Relaxed surfaces of AgCd2GaS4 (Pmn21)

Miller indices refer to the conventional cell with roughly a = 8.1 Å, b = 6.9 Å, c = 6.6 Å. A slab's termination, or an adsorbate's site, needn't be the most stable one. Unless it was free, the lattice is the bulk crystal's, which may come from another functional.

A (110) slab (4 Ag, 8 Cd, 4 Ga and 16 S atoms), relaxed in r2SCAN+rVV10:
32
Lattice="6.6058 0 0 0 10.6586 0 0 0 23.9725" pbc="T T F"
S 2.563 10.173 7.226
S 5.804 7.269 7.655
Ag 0.28 9.482 7.804
Cd 3.556 8.128 8.114
S 2.582 2.965 8.422
Ga 3.228 0.847 8.902
S 5.553 0.773 8.87
Cd 0.209 2.887 9.021
S 2.211 6.667 9.662
Ga 6.541 6.749 9.7
Cd 3.284 4.485 10.31
S 5.806 4.675 10.38
S 2.522 0.072 10.964
Cd 6.584 10.529 11.022
S 5.787 8.162 11.345
Ag 3.242 8.302 11.307
S 2.484 3.847 12.628
Ag 6.545 3.706 12.666
S 5.825 1.278 13.009
Cd 3.281 1.48 12.95
S 2.503 7.334 13.592
Cd 6.587 7.524 13.662
Ga 3.238 5.26 14.272
S 5.514 5.342 14.31
Cd 3.512 9.122 14.952
Ga 6.531 0.504 15.071
S 2.25 0.578 15.103
S 5.885 9.044 15.551
Cd 0.253 3.881 15.859
Ag 3.583 2.527 16.169
S 2.501 4.74 16.318
S 5.866 1.836 16.747

A (010) slab (4 Ag, 8 Cd, 4 Ga and 16 S atoms), relaxed in r2SCAN+rVV10:
32
Lattice="6.6058 0 0 0 8.1327 0 0 0 25.7741" pbc="T T F"
S 5.935 2.182 7.01
S 5.935 5.951 7.01
Cd 3.679 2.032 7.855
Cd 3.679 6.1 7.855
S 2.258 4.066 8.069
Ga 6.556 4.066 8.076
Ag 6.475 0 8.197
S 2.438 0 8.604
S 5.822 4.066 10.292
Ag 3.272 4.066 10.431
S 5.508 0 10.638
Ga 3.229 0 10.755
Cd 6.569 2.059 11.624
Cd 6.569 6.074 11.624
S 2.508 1.931 11.714
S 2.508 6.202 11.714
S 5.811 2.136 14.06
S 5.811 5.997 14.06
Cd 3.266 2.007 14.15
Cd 3.266 6.125 14.15
Ga 6.532 4.066 15.019
S 2.205 4.066 15.136
Ag 6.575 0 15.343
S 2.519 0 15.482
S 5.741 4.066 17.17
Ag 3.172 4.066 17.577
Ga 3.253 0 17.698
S 5.561 0 17.705
Cd 0.376 2.034 17.919
Cd 0.376 6.099 17.919
S 2.632 1.884 18.764
S 2.632 6.249 18.764

A (120) slab (8 Ag, 16 Cd, 8 Ga and 32 S atoms), relaxed in r2SCAN+rVV10:
64
Lattice="6.6058 0 0 0 17.6644 0 0 0 28.0377" pbc="T T F"
S 5.806 4.338 7.113
S 2.587 7.254 7.509
Cd 3.563 5.026 7.79
Ag 0.34 6.361 7.864
S 5.877 0.891 8.599
S 2.2 3.113 8.733
Ga 6.5 3.038 8.814
Cd 3.611 1.193 9.388
Ga 3.245 7.994 9.518
S 5.569 7.959 9.456
S 2.586 10.152 9.768
S 5.896 14.615 10.23
Cd 0.202 9.913 10.3
Ag 6.452 17.073 10.566
S 5.786 3.978 10.83
Ag 3.226 4.084 10.877
S 2.412 17.302 10.949
Cd 3.661 15.153 11.002
Cd 6.586 6.342 11.141
S 2.529 6.56 11.189
Cd 3.315 11.087 11.993
Ga 6.594 13.522 12.047
S 5.835 11.332 12.067
S 2.262 13.386 12.067
S 5.514 0.444 12.769
Ga 3.238 0.522 12.903
Cd 6.577 2.725 12.866
S 2.517 2.676 12.964
S 5.831 7.242 13.435
Cd 3.285 7.374 13.461
Ag 6.593 9.652 13.888
S 2.533 9.737 13.989
S 5.835 14.359 14.049
Ag 3.29 14.444 14.15
Cd 6.588 16.722 14.576
S 2.528 16.853 14.603
S 5.82 3.755 15.074
Ga 6.541 5.909 15.135
Cd 3.274 3.706 15.171
S 2.211 5.987 15.268
Ga 3.291 10.574 15.991
S 5.565 10.71 15.971
S 2.532 12.764 15.971
Cd 0.012 13.008 16.045
S 5.832 17.536 16.849
Cd 3.283 0.089 16.897
Cd 0.358 8.942 17.036
S 5.715 6.794 17.088
Ag 6.529 2.348 17.161
S 2.483 2.453 17.207
Ag 3.149 7.022 17.472
Cd 3.505 14.183 17.738
S 2.593 9.481 17.808
S 5.889 13.944 18.27
Ga 6.548 16.102 18.519
Cd 0.308 5.238 18.649
S 2.266 16.137 18.581
Ga 3.197 3.393 19.224
S 5.503 3.318 19.304
S 2.574 5.54 19.439
Ag 3.643 0.07 20.173
Cd 0.26 1.406 20.248
S 5.89 16.842 20.528
S 2.503 2.093 20.924

A (100) slab (4 Ag, 8 Cd, 4 Ga and 16 S atoms), relaxed in r2SCAN+rVV10 with the first 16 atoms held:
32
Lattice="6.6058 0 0 0 6.8894 0 0 0 28.7695" pbc="T T F"
Ga 3.309 1.222 11.266
S 5.584 1.235 11.266
Ag 0.004 5.784 11.266
S 2.542 5.967 11.266
S 2.566 2.242 13.162
Cd 0.036 2.228 13.324
Cd 3.339 4.661 13.275
S 5.869 4.647 13.437
S 5.845 0.922 15.333
Ag 3.307 1.106 15.333
Ga 0.006 5.668 15.333
S 2.281 5.655 15.333
S 5.869 4.647 17.229
Cd 0.036 2.228 17.342
Cd 3.339 4.661 17.39
S 2.566 2.242 17.503
S 2.251 5.453 7.008
S 5.898 0.958 7.085
Ag 3.524 0.582 7.713
Ga 0.256 5.991 7.701
Cd 0.006 2.206 9.148
S 5.818 4.623 9.131
Cd 3.256 4.681 9.182
S 2.551 2.229 9.377
Ga 3.331 1.233 19.412
S 5.628 1.196 19.419
S 2.52 5.976 19.407
Ag 6.52 5.613 19.524
Cd 0.22 2.814 20.926
Cd 3.742 4.488 21.019
S 2.619 2.254 21.302
S 5.972 4.879 21.866
